Relaxed structures from a DFT study of AlH2(hfac) adsorbed on Cu(111)

They can include metastable forms and reference structures, such as a clean host or a free molecule. Learned potentials proposed many of the starting structures, and made any amorphous part.

A slab (AlC5Cu100F6H3O2), relaxed in rev-vdW-DF2 with the first 50 atoms held:
117
Lattice="12.7551 0 0 -6.3776 11.0463 0 0 0 25" pbc="T T F"
Cu 1.275 0.736 6
Cu 3.826 0.736 6
Cu 6.378 0.736 6
Cu 8.929 0.736 6
Cu 11.48 0.736 6
Cu 0 2.946 6
Cu 2.551 2.946 6
Cu 5.102 2.946 6
Cu 7.653 2.946 6
Cu 10.204 2.946 6
Cu -1.276 5.155 6
Cu 1.275 5.155 6
Cu 3.826 5.155 6
Cu 6.378 5.155 6
Cu 8.929 5.155 6
Cu -2.551 7.364 6
Cu 0 7.364 6
Cu 2.551 7.364 6
Cu 5.102 7.364 6
Cu 7.653 7.364 6
Cu -3.827 9.573 6
Cu -1.276 9.573 6
Cu 1.275 9.573 6
Cu 3.826 9.573 6
Cu 6.378 9.573 6
Cu 0 0 8.083
Cu 2.551 0 8.083
Cu 5.102 0 8.083
Cu 7.653 0 8.083
Cu 10.204 0 8.083
Cu -1.276 2.209 8.083
Cu 1.276 2.209 8.083
Cu 3.826 2.209 8.083
Cu 6.378 2.209 8.083
Cu 8.929 2.209 8.083
Cu -2.551 4.418 8.083
Cu 0 4.418 8.083
Cu 2.551 4.418 8.083
Cu 5.102 4.418 8.083
Cu 7.653 4.418 8.083
Cu -3.827 6.628 8.083
Cu -1.276 6.628 8.083
Cu 1.275 6.628 8.083
Cu 3.826 6.628 8.083
Cu 6.378 6.628 8.083
Cu -5.102 8.837 8.083
Cu -2.551 8.837 8.083
Cu 0 8.837 8.083
Cu 2.551 8.837 8.083
Cu 5.102 8.837 8.083
Cu -0.001 1.47 10.139
Cu 2.554 1.478 10.145
Cu 5.093 1.482 10.146
Cu -1.283 3.681 10.146
Cu 1.274 3.676 10.138
Cu 6.369 3.682 10.144
Cu 8.925 3.684 10.149
Cu -2.555 5.897 10.148
Cu -0.005 5.896 10.141
Cu 7.648 5.897 10.142
Cu -3.83 8.112 10.141
Cu -1.286 8.113 10.139
Cu -5.106 10.311 10.14
Cu -2.549 10.319 10.146
Cu 2.544 10.311 10.129
Cu 7.648 1.471 10.154
Cu 10.197 1.469 10.154
Cu 3.824 3.711 10.178
Cu 2.554 5.888 10.161
Cu 5.086 5.9 10.187
Cu 1.279 8.108 10.158
Cu 3.827 8.09 10.204
Cu 6.36 8.09 10.168
Cu 0.012 10.309 10.172
Cu 5.082 10.304 10.161
Cu 1.273 0.743 12.201
Cu 3.819 0.745 12.214
Cu 6.356 0.756 12.212
Cu 8.918 0.775 12.208
Cu 11.482 0.753 12.203
Cu -0.022 2.934 12.202
Cu 2.536 2.937 12.197
Cu 7.648 2.95 12.22
Cu 5.099 2.952 12.213
Cu 10.196 2.953 12.213
Cu 1.211 5.111 12.171
Cu 6.416 5.134 12.176
Cu -1.3 5.153 12.209
Cu 8.933 5.155 12.212
Cu 2.469 7.33 12.184
Cu -2.559 7.374 12.209
Cu -0.056 7.37 12.184
Cu 7.688 7.368 12.188
Cu -3.824 9.588 12.2
Cu -1.283 9.587 12.221
Cu 3.813 9.604 12.23
Cu 6.381 9.6 12.192
Cu 3.814 5.167 12.338
Cu 5.175 7.38 12.32
Cu 1.261 9.595 12.27
H 2.577 9.859 13.422
C 3.668 6.032 14.242
O 2.584 6.949 14.244
C 4.986 6.647 14.549
H 5.833 5.96 14.612
Al 2.567 8.645 14.817
F 2.16 4.31 14.986
C 5.17 7.897 15.112
C 3.338 4.929 15.249
F 6.895 9.544 15.157
F 4.306 3.98 15.291
F 7.526 7.449 15.257
O 4.257 8.81 15.364
C 6.547 8.315 15.618
H 1.41 9.113 15.772
F 3.227 5.442 16.508
F 6.539 8.382 16.968

A slab (AlC5Cu100F6H3O2), relaxed in rev-vdW-DF2 with the first 50 atoms held:
117
Lattice="12.7551 0 0 -6.3776 11.0463 0 0 0 25" pbc="T T F"
Cu 1.275 0.736 6
Cu 3.826 0.736 6
Cu 6.378 0.736 6
Cu 8.929 0.736 6
Cu 11.48 0.736 6
Cu 0 2.946 6
Cu 2.551 2.946 6
Cu 5.102 2.946 6
Cu 7.653 2.946 6
Cu 10.204 2.946 6
Cu -1.276 5.155 6
Cu 1.275 5.155 6
Cu 3.826 5.155 6
Cu 6.378 5.155 6
Cu 8.929 5.155 6
Cu -2.551 7.364 6
Cu 0 7.364 6
Cu 2.551 7.364 6
Cu 5.102 7.364 6
Cu 7.653 7.364 6
Cu -3.827 9.573 6
Cu -1.276 9.573 6
Cu 1.275 9.573 6
Cu 3.826 9.573 6
Cu 6.378 9.573 6
Cu 0 0 8.083
Cu 2.551 0 8.083
Cu 5.102 0 8.083
Cu 7.653 0 8.083
Cu 10.204 0 8.083
Cu -1.276 2.209 8.083
Cu 1.276 2.209 8.083
Cu 3.826 2.209 8.083
Cu 6.378 2.209 8.083
Cu 8.929 2.209 8.083
Cu -2.551 4.418 8.083
Cu 0 4.418 8.083
Cu 2.551 4.418 8.083
Cu 5.102 4.418 8.083
Cu 7.653 4.418 8.083
Cu -3.827 6.628 8.083
Cu -1.276 6.628 8.083
Cu 1.275 6.628 8.083
Cu 3.826 6.628 8.083
Cu 6.378 6.628 8.083
Cu -5.102 8.837 8.083
Cu -2.551 8.837 8.083
Cu 0 8.837 8.083
Cu 2.551 8.837 8.083
Cu 5.102 8.837 8.083
Cu 2.545 1.477 10.149
Cu 5.092 1.481 10.148
Cu 7.643 1.471 10.147
Cu -2.556 5.9 10.147
Cu -0.013 5.902 10.147
Cu 2.542 5.901 10.132
Cu -3.837 8.106 10.146
Cu -1.286 8.111 10.148
Cu 3.814 8.098 10.141
Cu -5.111 10.31 10.149
Cu -0.013 10.314 10.149
Cu 2.537 10.313 10.148
Cu -0.007 1.475 10.151
Cu 10.196 1.475 10.152
Cu -1.282 3.687 10.153
Cu 1.27 3.687 10.152
Cu 3.818 3.701 10.159
Cu 6.377 3.691 10.171
Cu 8.922 3.686 10.155
Cu 5.121 5.881 10.163
Cu 7.646 5.887 10.17
Cu 1.27 8.103 10.159
Cu 6.356 8.095 10.165
Cu -2.559 10.315 10.151
Cu 5.094 10.311 10.151
Cu 1.262 0.741 12.211
Cu 3.808 0.744 12.213
Cu 6.355 0.747 12.211
Cu 8.921 0.733 12.216
Cu 11.472 0.741 12.215
Cu -0.012 2.945 12.215
Cu 7.674 2.909 12.208
Cu 10.21 2.94 12.22
Cu 2.529 2.951 12.215
Cu 5.071 2.953 12.212
Cu -1.279 5.161 12.216
Cu 1.234 5.158 12.196
Cu 3.782 5.162 12.218
Cu 8.971 5.154 12.209
Cu -2.569 7.379 12.211
Cu -0.033 7.378 12.218
Cu 2.49 7.396 12.239
Cu 5.072 7.384 12.237
Cu 7.64 7.389 12.207
Cu -3.842 9.586 12.213
Cu -1.297 9.587 12.218
Cu 1.247 9.592 12.218
Cu 3.805 9.597 12.2
Cu 6.36 9.583 12.215
Cu 6.465 5.114 12.309
H 3.729 6.591 13.222
H 6.745 4.981 13.97
Al 5.183 5.617 14.26
O 4.182 4.588 15.37
O 5.306 7.044 15.38
F 1.519 3.715 15.724
F 4.23 9.63 15.741
C 3.357 5.112 16.228
C 4.365 7.322 16.232
C 2.313 4.126 16.743
C 3.368 6.441 16.651
C 4.425 8.753 16.756
F 2.906 3.032 17.268
F 5.635 9.014 17.297
H 2.622 6.78 17.365
F 1.523 4.674 17.691
F 3.484 8.989 17.695

A slab (AlC5Cu100F6H3O2), relaxed in rev-vdW-DF2 with the first 50 atoms held:
117
Lattice="12.7551 0 0 -6.3776 11.0463 0 0 0 25" pbc="T T F"
Cu 1.275 0.736 6
Cu 3.826 0.736 6
Cu 6.378 0.736 6
Cu 8.929 0.736 6
Cu 11.48 0.736 6
Cu 0 2.946 6
Cu 2.551 2.946 6
Cu 5.102 2.946 6
Cu 7.653 2.946 6
Cu 10.204 2.946 6
Cu -1.276 5.155 6
Cu 1.275 5.155 6
Cu 3.826 5.155 6
Cu 6.378 5.155 6
Cu 8.929 5.155 6
Cu -2.551 7.364 6
Cu 0 7.364 6
Cu 2.551 7.364 6
Cu 5.102 7.364 6
Cu 7.653 7.364 6
Cu -3.827 9.573 6
Cu -1.276 9.573 6
Cu 1.275 9.573 6
Cu 3.826 9.573 6
Cu 6.378 9.573 6
Cu 0 0 8.083
Cu 2.551 0 8.083
Cu 5.102 0 8.083
Cu 7.653 0 8.083
Cu 10.204 0 8.083
Cu -1.276 2.209 8.083
Cu 1.276 2.209 8.083
Cu 3.826 2.209 8.083
Cu 6.378 2.209 8.083
Cu 8.929 2.209 8.083
Cu -2.551 4.418 8.083
Cu 0 4.418 8.083
Cu 2.551 4.418 8.083
Cu 5.102 4.418 8.083
Cu 7.653 4.418 8.083
Cu -3.827 6.628 8.083
Cu -1.276 6.628 8.083
Cu 1.275 6.628 8.083
Cu 3.826 6.628 8.083
Cu 6.378 6.628 8.083
Cu -5.102 8.837 8.083
Cu -2.551 8.837 8.083
Cu 0 8.837 8.083
Cu 2.551 8.837 8.083
Cu 5.102 8.837 8.083
Cu -0.005 1.472 10.15
Cu 2.546 1.473 10.147
Cu 5.099 1.468 10.142
Cu 10.197 1.476 10.148
Cu -1.281 3.684 10.145
Cu 1.27 3.683 10.148
Cu 6.375 3.683 10.148
Cu -0.009 5.897 10.146
Cu 5.086 5.9 10.1
Cu -1.28 8.104 10.139
Cu 1.272 8.112 10.138
Cu -5.11 10.311 10.144
Cu -2.555 10.311 10.14
Cu 0.002 10.317 10.143
Cu 2.547 10.315 10.148
Cu 5.098 10.309 10.149
Cu 7.653 1.485 10.154
Cu 3.822 3.691 10.158
Cu 8.921 3.706 10.185
Cu -2.568 5.886 10.164
Cu 2.55 5.898 10.155
Cu 7.66 5.896 10.198
Cu -3.843 8.095 10.17
Cu 3.83 8.098 10.162
Cu 6.381 8.081 10.19
Cu 6.3 5.132 12.139
Cu 1.264 0.741 12.212
Cu 3.813 0.737 12.206
Cu 6.372 0.738 12.208
Cu 8.921 0.746 12.213
Cu 11.471 0.737 12.212
Cu -0.004 2.94 12.211
Cu 2.531 2.942 12.21
Cu 5.075 2.914 12.194
Cu 10.215 2.93 12.2
Cu 7.63 2.953 12.229
Cu -1.26 5.144 12.193
Cu 3.774 5.149 12.228
Cu 1.261 5.157 12.211
Cu -2.517 7.393 12.175
Cu 0.007 7.376 12.194
Cu 2.514 7.386 12.204
Cu -3.827 9.606 12.197
Cu -1.273 9.594 12.197
Cu 1.268 9.589 12.214
Cu 3.813 9.583 12.215
Cu 6.362 9.588 12.212
Cu 5.069 7.375 12.252
Cu 7.671 7.405 12.297
Cu 8.962 5.167 12.361
H 5.115 5.956 13.246
C 8.644 5.61 14.374
O 7.769 6.715 14.382
C 8.109 4.322 14.846
Al 6.027 6.628 14.768
F -2.325 7.183 14.757
H 8.816 3.493 14.888
F -1.898 5.06 15.117
C -2.871 6.004 15.175
F 5.293 2.337 15.276
C 6.859 4.121 15.369
H 5.322 7.863 15.44
O 5.907 5.029 15.528
F 7.381 1.803 15.66
C 6.441 2.753 15.882
F -3.177 6.18 16.486
F 6.195 2.789 17.21

A slab (AlC5Cu100F6H3O2), relaxed in rev-vdW-DF2 with the first 50 atoms held:
117
Lattice="12.7551 0 0 -6.3776 11.0463 0 0 0 25" pbc="T T F"
Cu 1.275 0.736 6
Cu 3.826 0.736 6
Cu 6.378 0.736 6
Cu 8.929 0.736 6
Cu 11.48 0.736 6
Cu 0 2.946 6
Cu 2.551 2.946 6
Cu 5.102 2.946 6
Cu 7.653 2.946 6
Cu 10.204 2.946 6
Cu -1.276 5.155 6
Cu 1.275 5.155 6
Cu 3.826 5.155 6
Cu 6.378 5.155 6
Cu 8.929 5.155 6
Cu -2.551 7.364 6
Cu 0 7.364 6
Cu 2.551 7.364 6
Cu 5.102 7.364 6
Cu 7.653 7.364 6
Cu -3.827 9.573 6
Cu -1.276 9.573 6
Cu 1.275 9.573 6
Cu 3.826 9.573 6
Cu 6.378 9.573 6
Cu 0 0 8.083
Cu 2.551 0 8.083
Cu 5.102 0 8.083
Cu 7.653 0 8.083
Cu 10.204 0 8.083
Cu -1.276 2.209 8.083
Cu 1.276 2.209 8.083
Cu 3.826 2.209 8.083
Cu 6.378 2.209 8.083
Cu 8.929 2.209 8.083
Cu -2.551 4.418 8.083
Cu 0 4.418 8.083
Cu 2.551 4.418 8.083
Cu 5.102 4.418 8.083
Cu 7.653 4.418 8.083
Cu -3.827 6.628 8.083
Cu -1.276 6.628 8.083
Cu 1.275 6.628 8.083
Cu 3.826 6.628 8.083
Cu 6.378 6.628 8.083
Cu -5.102 8.837 8.083
Cu -2.551 8.837 8.083
Cu 0 8.837 8.083
Cu 2.551 8.837 8.083
Cu 5.102 8.837 8.083
Cu -0.005 1.479 10.145
Cu 2.543 1.477 10.143
Cu 5.095 1.477 10.137
Cu 10.199 1.476 10.141
Cu -1.283 3.685 10.144
Cu 1.263 3.686 10.144
Cu 3.813 3.691 10.134
Cu -2.552 5.894 10.143
Cu -0.007 5.893 10.136
Cu 2.542 5.893 10.143
Cu 5.1 5.889 10.147
Cu 7.651 5.89 10.15
Cu -3.824 8.105 10.149
Cu 3.827 8.1 10.145
Cu 6.378 8.103 10.148
Cu -5.098 10.315 10.146
Cu 5.1 10.314 10.144
Cu 7.641 1.479 10.168
Cu 6.394 3.675 10.173
Cu 8.909 3.672 10.177
Cu -1.279 8.124 10.17
Cu 1.269 8.118 10.17
Cu -2.53 10.309 10.172
Cu 0.007 10.302 10.194
Cu 2.529 10.3 10.175
Cu 1.253 0.747 12.209
Cu 8.96 0.737 12.175
Cu 11.484 0.743 12.207
Cu 3.763 0.769 12.182
Cu 6.338 0.786 12.158
Cu -0.008 2.952 12.214
Cu 2.525 2.965 12.209
Cu 5.055 2.997 12.169
Cu 10.219 2.951 12.205
Cu -1.284 5.152 12.207
Cu 1.266 5.154 12.209
Cu 3.816 5.166 12.211
Cu 6.373 5.176 12.21
Cu 8.929 5.173 12.204
Cu -0.008 7.323 12.176
Cu 2.566 7.342 12.195
Cu -2.562 7.359 12.206
Cu 5.109 7.365 12.206
Cu 7.65 7.371 12.211
Cu -3.841 9.575 12.201
Cu 3.854 9.569 12.194
Cu 6.382 9.577 12.204
Cu 7.656 2.954 12.327
Cu 1.32 9.536 12.335
Cu -1.283 9.566 12.333
H 7.69 2.753 13.952
O 5.84 0.57 14.161
C -0.684 10.202 14.223
C 0.576 9.477 14.527
H 0.488 8.398 14.666
Al 7.08 1.565 15.026
C 1.736 10.068 15.005
F -2.946 10.485 14.994
F 4.076 9.576 15.083
O 8.353 0.303 15.18
F 2.7 7.88 15.26
F -1.993 8.54 15.332
C -1.763 9.874 15.252
C 2.86 9.194 15.554
H 6.654 2.289 16.36
F -1.383 10.291 16.496
F 2.904 9.307 16.9
